Relaxed structures: F-43m CdS(110) on Ama2 Sr2SnS4(010)

3 cells of CdS(110) on 1 of Sr2SnS4(010), with [1-1-2] along [001]; the film is strained by +1.3% and −1.6% in the plane and +0.0% along its normal. The learned potential PET-MAD placed the film on the substrate, for up to three pairs of terminations. DFT then relaxed up to 6 Å on each side of the interface, with the rest of the substrate held and the rest of the film rigid, and the same atoms of each slab alone.

The interface (33 Cd, 65 S, 8 Sn and 16 Sr atoms), relaxed in r2SCAN+rVV10:
122
Lattice="7.2748 0 0 0 9.9942 0 0 0 56" pbc="T T F"
Sr 0.208 0.11 7.082
S 1.167 7.399 7.129
S 5.874 2.491 7.199
Sr 3.696 7.238 8.609
S 2.452 0.713 8.798
Sn 4.101 2.502 8.775
S 2.704 4.449 8.835
S 5.862 9.205 9.242
Sn 0.107 7.332 9.301
S 5.97 5.468 9.543
Sr 0.353 2.994 9.72
S 5.095 2.353 10.984
S 1.844 7.452 10.983
Sr 3.577 9.965 11.643
Sr 3.781 4.912 11.727
S 1.905 2.499 12.296
S 4.982 7.496 12.383
Sr 0.284 7.496 13.628
S 6.074 0.548 13.997
Sn 0.196 2.499 13.967
S 6.074 4.449 13.997
S 2.436 5.546 14.491
Sn 3.834 7.496 14.521
S 2.436 9.446 14.491
Sr 3.922 2.499 14.86
S 1.344 2.499 16.105
S 5.542 7.496 16.192
Sr 7.27 0 16.826
Sr 7.27 4.997 16.826
S 5.542 2.499 17.459
S 1.344 7.496 17.546
Sr 3.922 7.496 18.791
Sn 3.834 2.499 19.131
S 2.436 0.548 19.161
S 2.436 4.449 19.161
S 6.074 5.546 19.654
Sn 0.196 7.496 19.684
S 6.074 9.446 19.654
Sr 0.284 2.499 20.024
S 4.982 2.499 21.268
S 1.905 7.496 21.356
Sr 3.517 4.903 22.007
Sr 3.727 9.956 21.956
S 5.038 7.319 22.645
S 1.845 2.419 22.708
Sr 0.294 7.842 23.921
S 5.972 0.378 24.11
Sn 0.076 2.282 24.313
S 5.915 4.163 24.677
S 2.29 5.651 24.68
Sn 3.913 7.434 24.762
S 2.592 9.429 24.815
Sr 3.893 2.085 25.508
S 1.158 2.244 26.521
S 5.567 7.356 26.503
Sr 0.476 5.122 26.874
Cd 0.614 0.168 27.874
S 5.386 0.829 27.974
S 3.4 4.377 28.084
S 1.317 7.737 28.067
Cd 3.742 6.9 28.246
Cd 5.439 3.12 28.769
S 1.949 0.977 30.072
Cd 2.164 3.477 30.089
S 7.066 4.485 30.062
Cd 7.256 7.123 30.096
Cd 4.346 0.172 30.179
S 4.808 7.706 30.368
Cd 0.876 0.301 32.242
S 5.734 1.108 32.171
Cd 5.824 3.644 32.215
S 3.374 4.335 32.186
Cd 3.397 6.853 32.259
S 1.041 7.752 32.292
Cd 4.589 0.283 34.291
S 2.179 1.081 34.289
Cd 2.164 3.615 34.291
S 7.029 4.413 34.289
Cd 7.014 6.946 34.291
S 4.604 7.744 34.289
Cd 0.952 0.283 36.365
S 5.816 1.081 36.363
Cd 5.802 3.615 36.365
S 3.391 4.413 36.363
Cd 3.377 6.946 36.365
S 0.966 7.744 36.363
Cd 4.589 0.283 38.438
S 2.179 1.081 38.436
Cd 2.164 3.615 38.438
S 7.029 4.413 38.436
Cd 7.014 6.946 38.438
S 4.604 7.744 38.436
Cd 0.952 0.283 40.511
S 5.816 1.081 40.509
Cd 5.802 3.615 40.511
S 3.391 4.413 40.509
Cd 3.377 6.946 40.511
S 0.966 7.744 40.509
Cd 4.589 0.283 42.584
S 2.179 1.081 42.583
Cd 2.164 3.615 42.584
S 7.029 4.413 42.583
Cd 7.014 6.946 42.584
S 4.604 7.744 42.583
Cd 0.905 0.267 44.595
Cd 5.755 3.598 44.595
Cd 3.33 6.929 44.595
S 5.774 1.065 44.686
S 3.349 4.396 44.686
S 0.924 7.728 44.686
S 2.158 1.075 46.66
S 7.008 4.407 46.66
S 4.582 7.738 46.66
Cd 4.563 0.269 46.831
Cd 2.138 3.6 46.831
Cd 6.988 6.932 46.831
Cd 0.565 0.062 48.273
Cd 5.415 3.393 48.273
Cd 2.99 6.724 48.273
S 5.691 1.04 48.931
S 3.266 4.371 48.931
S 0.841 7.702 48.931

The strained slab of F-43m CdS(110) alone (33 Cd and 33 S atoms), relaxed in r2SCAN+rVV10:
66
Lattice="7.2748 0 0 0 9.9942 0 0 0 34.56" pbc="T T F"
S 5.713 1.036 6.786
S 3.288 4.367 6.786
S 0.863 7.698 6.786
Cd 0.588 0.059 7.438
Cd 5.438 3.39 7.438
Cd 3.013 6.722 7.438
Cd 4.58 0.269 8.885
Cd 2.156 3.601 8.885
Cd 7.005 6.932 8.885
S 2.174 1.074 9.057
S 7.024 4.406 9.057
S 4.599 7.737 9.057
S 5.787 1.064 11.032
S 3.362 4.396 11.032
S 0.937 7.727 11.032
Cd 0.919 0.266 11.119
Cd 5.768 3.598 11.119
Cd 3.343 6.929 11.119
Cd 4.599 0.285 13.134
S 2.188 1.083 13.133
Cd 2.174 3.616 13.134
S 7.038 4.414 13.133
Cd 7.024 6.947 13.134
S 4.613 7.745 13.133
Cd 0.961 0.285 15.208
S 5.826 1.083 15.206
Cd 5.811 3.616 15.208
S 3.401 4.414 15.206
Cd 3.386 6.947 15.208
S 0.976 7.745 15.206
Cd 4.599 0.285 17.281
S 2.188 1.083 17.279
Cd 2.174 3.616 17.281
S 7.038 4.414 17.279
Cd 7.024 6.947 17.281
S 4.613 7.745 17.279
Cd 0.961 0.285 19.355
S 5.826 1.083 19.353
Cd 5.811 3.616 19.355
S 3.401 4.414 19.353
Cd 3.386 6.947 19.355
S 0.976 7.745 19.353
Cd 4.599 0.285 21.428
S 2.188 1.083 21.426
Cd 2.174 3.616 21.428
S 7.038 4.414 21.426
Cd 7.024 6.947 21.428
S 4.613 7.745 21.426
Cd 0.915 0.268 23.438
Cd 5.765 3.6 23.438
Cd 3.34 6.931 23.438
S 5.784 1.066 23.53
S 3.359 4.398 23.53
S 0.934 7.729 23.53
S 2.167 1.077 25.503
S 7.017 4.408 25.503
S 4.592 7.74 25.503
Cd 4.572 0.271 25.674
Cd 2.147 3.602 25.674
Cd 6.997 6.933 25.674
Cd 0.575 0.063 27.117
Cd 5.425 3.395 27.117
Cd 3 6.726 27.117
S 5.7 1.041 27.774
S 3.275 4.372 27.774
S 0.85 7.704 27.774
